Relaxed surfaces of CdTi2O5 (Cmcm)

Miller indices refer to the conventional cell with roughly a = 3.7 Å, b = 10.2 Å, c = 10.6 Å. A slab's termination, or an adsorbate's site, needn't be the most stable one. Unless it was free, the lattice is the bulk crystal's, which may come from another functional.

A (023) slab (8 Cd, 40 O and 16 Ti atoms), relaxed in r2SCAN with the first 26 atoms held:
64
Lattice="3.6792 0 0 1.8396 18.6163 0 0 0 25.7374" pbc="T T F"
O 3.679 4.712 10.81
Cd 3.679 10.675 11.035
Ti 1.84 5.1 11.251
Ti 3.679 14.459 11.286
O 3.679 16.756 11.341
O 1.84 15.008 11.494
Ti 1.84 17.305 11.548
Ti 1.84 8.048 11.584
Cd 3.679 2.472 11.799
O 3.679 8.436 12.024
O 3.679 0.364 12.22
O 1.84 3.512 12.518
O 1.84 6.319 12.582
O 3.679 11.026 13.156
O 3.679 13.834 13.219
O 1.84 16.981 13.518
O 1.84 8.91 13.713
Cd 1.84 14.873 13.938
Ti 3.679 0.041 14.189
O 3.679 2.338 14.244
Ti 3.679 9.298 14.154
O 1.84 0.59 14.397
Ti 1.84 2.887 14.451
Ti 3.679 12.246 14.486
Cd 1.84 6.671 14.702
O 1.84 12.634 14.927
O 3.679 2.707 7.365
O 1.84 8.87 7.576
O 3.679 5.614 7.795
O 1.84 0.481 7.927
Cd 1.84 6.696 7.975
O 1.84 12.713 8.192
Ti 3.679 1.131 8.278
Ti 1.84 10.289 8.472
O 3.679 10.923 8.504
Ti 3.679 3.989 8.701
Ti 3.679 13.041 8.716
Cd 3.679 17.019 8.87
O 3.679 14.783 9.179
O 1.84 4.218 9.272
O 3.679 2.107 9.726
O 1.84 17.792 9.654
O 1.84 6.897 10.241
O 1.84 9.704 10.29
O 3.679 12.763 10.557
O 1.84 4.583 15.18
O 3.679 7.642 15.447
O 3.679 10.449 15.496
O 1.84 15.239 16.011
O 1.84 18.17 16.083
O 3.679 13.128 16.465
O 1.84 2.563 16.559
Cd 1.84 0.327 16.868
Ti 1.84 4.305 17.022
Ti 1.84 13.357 17.037
O 1.84 6.423 17.234
Ti 3.679 7.057 17.265
O 3.679 4.632 17.546
Ti 1.84 16.215 17.459
Cd 3.679 10.65 17.762
O 3.679 16.865 17.811
O 1.84 11.732 17.942
O 3.679 8.476 18.162
O 1.84 14.639 18.372

A (001) slab (4 Cd, 20 O and 8 Ti atoms), relaxed in r2SCAN:
32
Lattice="3.6792 0 0 0 10.2083 0 0 0 25.2874" pbc="T T F"
Cd 0 8.403 7.448
O 1.84 7.361 7.626
O 0 0.224 7.961
O 1.84 4.727 8.757
Ti 0 1.321 9.284
O 1.84 1.938 9.306
Ti 1.84 6.471 9.295
O 0 7 9.597
Ti 1.84 3.793 10.317
O 0 3.191 10.528
O 1.84 8.303 10.533
O 0 0.189 10.787
Ti 0 8.532 10.918
O 1.84 5.456 11.104
Cd 0 1.629 12.448
O 0 7.983 12.634
O 1.84 2.879 12.654
Cd 1.84 6.733 12.839
O 0 0.352 14.184
Ti 1.84 3.428 14.369
O 1.84 5.293 14.5
O 0 3.198 14.754
O 1.84 8.295 14.759
Ti 0 8.897 14.971
O 1.84 1.895 15.69
Ti 0 1.367 15.992
Ti 1.84 6.425 16.004
O 0 7.042 15.982
O 0 9.831 16.53
O 1.84 5.328 17.326
O 0 2.257 17.662
Cd 1.84 3.299 17.84

A (021) slab (6 Cd, 30 O and 12 Ti atoms), relaxed in r2SCAN:
48
Lattice="3.6792 0 0 1.8396 11.7536 0 0 0 28.6343" pbc="T T F"
O 1.84 8.038 7.529
Cd 1.84 10.153 7.965
O 3.679 0.652 8.21
O 1.84 2.869 8.627
Ti 1.84 1.01 8.831
Ti 1.84 7.271 9.075
O 3.679 10.585 9.135
O 3.679 7.359 9.531
O 1.84 5.404 10.058
O 1.84 8.876 10.215
Ti 1.84 3.453 10.327
O 1.84 1.389 10.546
Ti 3.679 9.307 10.605
O 3.679 3.527 10.972
Cd 3.679 5.911 11.359
O 3.679 10.416 11.991
O 3.679 7.988 12.153
Cd 1.84 0.732 12.594
O 1.84 3.144 12.865
Ti 3.679 3.25 13.446
O 3.679 5.235 13.417
Ti 3.679 9.108 13.549
O 3.679 1.243 13.723
O 1.84 9.493 13.972
O 3.679 11.127 14.663
O 3.679 7.623 14.911
Ti 1.84 11.512 15.085
O 3.679 3.631 15.218
Ti 3.679 5.616 15.189
O 1.84 5.722 15.769
Cd 1.84 8.134 16.04
O 3.679 0.878 16.481
O 1.84 10.204 16.644
Cd 3.679 2.955 17.275
O 3.679 5.339 17.662
Ti 1.84 11.312 18.03
O 1.84 7.477 18.088
Ti 1.84 5.413 18.307
O 3.679 11.744 18.419
O 1.84 3.463 18.576
O 3.679 1.507 19.103
O 1.84 10.035 19.5
Ti 1.84 1.595 19.56
Ti 1.84 7.856 19.803
O 1.84 5.997 20.007
O 3.679 8.214 20.424
Cd 3.679 10.467 20.67
O 1.84 0.828 21.105

A (130) slab (10 Cd, 50 O and 20 Ti atoms), relaxed in r2SCAN:
80
Lattice="7.5173 0 0 0 10.5874 0 0 0 26.9333" pbc="T T F"
O 2.562 0.698 7.499
O 2.562 4.596 7.499
O 5.124 5.706 7.529
O 5.124 10.175 7.529
Cd 5.745 7.941 8.124
O 5.651 2.647 8.236
Cd 3.165 2.647 8.286
Ti 3.397 5.825 8.349
Ti 3.397 10.056 8.349
O 3.461 7.941 8.397
Ti 5.964 0.798 8.754
Ti 5.964 4.496 8.754
O 6.861 6.402 9.204
O 6.861 9.479 9.204
O 4.409 0.586 9.674
O 4.409 4.708 9.674
O 2.183 5.824 9.946
O 2.183 10.057 9.946
O 7.301 1.096 9.996
O 7.301 4.198 9.996
O 2.928 2.647 10.63
Ti 0.371 5.991 10.591
Ti 0.371 9.89 10.591
Cd 2.975 7.941 10.676
O 0.75 7.941 11.058
Cd 0.668 2.647 11.188
Ti 3.274 0.761 11.323
Ti 3.274 4.533 11.323
O 3.979 6.391 11.825
O 3.979 9.49 11.825
O 1.632 0.668 12.164
O 1.632 4.626 12.164
O 6.871 5.827 12.279
O 6.871 10.054 12.279
O 4.494 1.115 12.599
O 4.494 4.179 12.599
Ti 5.163 6.011 13.104
Ti 5.163 9.87 13.104
Cd 0.262 7.941 13.2
O 0.181 2.647 13.373
O 5.578 7.941 13.56
Cd 5.497 2.647 13.734
Ti 0.597 0.718 13.829
Ti 0.597 4.576 13.829
O 1.265 6.408 14.334
O 1.265 9.473 14.334
O 6.405 0.533 14.654
O 6.405 4.76 14.654
O 4.127 5.961 14.769
O 4.127 9.92 14.769
O 1.78 1.098 15.108
O 1.78 4.196 15.108
Ti 2.486 6.055 15.611
Ti 2.486 9.826 15.611
Cd 5.091 7.941 15.746
O 5.01 2.647 15.875
Ti 5.389 0.697 16.342
Cd 2.785 2.647 16.257
Ti 5.389 4.597 16.342
O 2.832 7.941 16.303
O 5.976 6.389 16.938
O 5.976 9.492 16.938
O 3.576 0.531 16.987
O 3.576 4.763 16.987
O 1.35 5.879 17.259
O 1.35 10.002 17.259
O 6.416 1.108 17.729
O 6.416 4.186 17.729
Ti 7.313 6.092 18.18
Ti 7.313 9.789 18.18
O 2.298 2.647 18.536
Ti 2.363 0.532 18.584
Ti 2.363 4.762 18.584
Cd 2.594 7.941 18.648
O 0.108 7.941 18.698
Cd 0.015 2.647 18.81
O 0.636 0.412 19.405
O 0.636 4.882 19.405
O 3.198 5.992 19.434
O 3.198 9.889 19.434

A (131) slab (10 Cd, 50 O and 20 Ti atoms), relaxed in r2SCAN with the first 28 atoms held:
80
Lattice="7.5173 0 0 2.7011 10.8782 0 0 0 26.7156" pbc="T T F"
Cd 8.31 6.909 11.358
O 5.124 10.727 11.503
O 6.101 6.836 11.671
Ti 5.704 8.828 11.699
O 7.008 3.49 11.888
O 1.807 5.154 12.071
O 2.423 2.856 12.213
O 4.74 4.52 12.396
O 5.647 1.174 12.614
Ti 8.745 10.06 12.585
O 9.325 8.161 12.781
Cd 3.438 1.1 12.926
Ti 3.003 4.467 13.237
O 4.74 8.583 13.354
O 7.008 9.732 13.361
Ti 6.044 2.969 13.478
Cd 5.609 6.336 13.789
O 9.94 10.154 13.935
O 3.4 6.262 14.102
Ti 3.003 8.254 14.131
O 4.307 2.916 14.32
O 6.624 4.58 14.503
O 7.239 2.282 14.644
O 2.039 3.947 14.827
O 2.946 0.6 15.045
Ti 6.044 9.486 15.016
O 6.624 7.587 15.212
Cd 0.737 0.527 15.357
O 7.988 4.214 7.387
O 7.287 9.811 7.507
O 3.725 2.474 7.673
O 2.949 5.579 7.712
Cd 1.328 2.326 7.964
Ti 3.856 0.551 8.053
O 2.109 0.257 8.455
Ti 8.708 5.367 8.474
Ti 3.893 4.148 8.635
O 2.464 9.624 8.748
Cd 3.451 7.519 8.804
O 8.55 7.315 8.896
Ti 8.252 9.272 9.015
O 4.834 0.357 9.482
O 2.302 4.054 9.542
O 4.733 5.803 9.495
O 5.158 3.476 9.803
O 7.563 5.042 10.046
O 0.797 1.857 10.081
Ti 3.88 10.598 10.165
O 4.551 8.748 10.26
Cd 6.147 1.692 10.516
Ti 5.76 5.055 10.787
O 7.488 9.048 10.868
Ti 1.174 3.504 11.092
O 9.872 10.491 11.148
Ti 7.872 3.932 15.623
O 9.393 7.823 15.568
O 4.259 9.267 15.848
Ti 3.286 2.381 15.928
Cd 2.899 5.744 16.2
O 7.196 9.566 16.456
O 8.25 5.579 16.635
Ti 7.868 7.716 16.55
O 1.483 2.394 16.67
O 3.889 3.96 16.913
O 4.313 1.633 17.221
O 6.745 3.382 17.173
O 4.212 7.079 17.233
Ti 3.495 9.042 17.701
O 0.497 0.121 17.82
Cd 8.296 10.795 17.911
O 9.283 8.69 17.968
Ti 5.153 3.288 18.081
Ti 7.856 2.069 18.241
O 6.937 7.179 18.261
Ti 5.191 6.885 18.663
Cd 7.718 5.11 18.752
O 6.097 1.857 19.003
O 5.322 4.962 19.043
O 4.461 8.503 19.209
O 1.059 3.222 19.329

A (010) slab (4 Cd, 20 O and 8 Ti atoms), relaxed in r2SCAN:
32
Lattice="3.6792 0 0 0 10.5874 0 0 0 24.002" pbc="T T F"
O 0 5.992 7.334
O 0 9.889 7.334
Cd 0 7.941 8.302
Ti 0 0.55 8.502
Ti 0 4.744 8.502
O 0 2.647 8.564
O 1.84 0.576 9.002
O 1.84 4.718 9.002
O 1.84 7.941 9.842
Cd 1.84 2.647 9.999
O 0 5.886 10.164
O 0 9.995 10.164
Ti 1.84 6.1 10.684
Ti 1.84 9.781 10.684
O 1.84 1.143 11.592
O 1.84 4.151 11.592
O 1.84 6.437 12.41
O 1.84 9.444 12.41
Ti 1.84 0.807 13.318
Ti 1.84 4.487 13.318
O 0 0.592 13.838
O 0 4.702 13.838
Cd 1.84 7.941 14.003
O 1.84 2.647 14.16
O 1.84 5.87 15
O 1.84 10.011 15
O 0 7.941 15.438
Ti 0 5.844 15.5
Ti 0 10.038 15.5
Cd 0 2.647 15.7
O 0 0.698 16.668
O 0 4.596 16.668
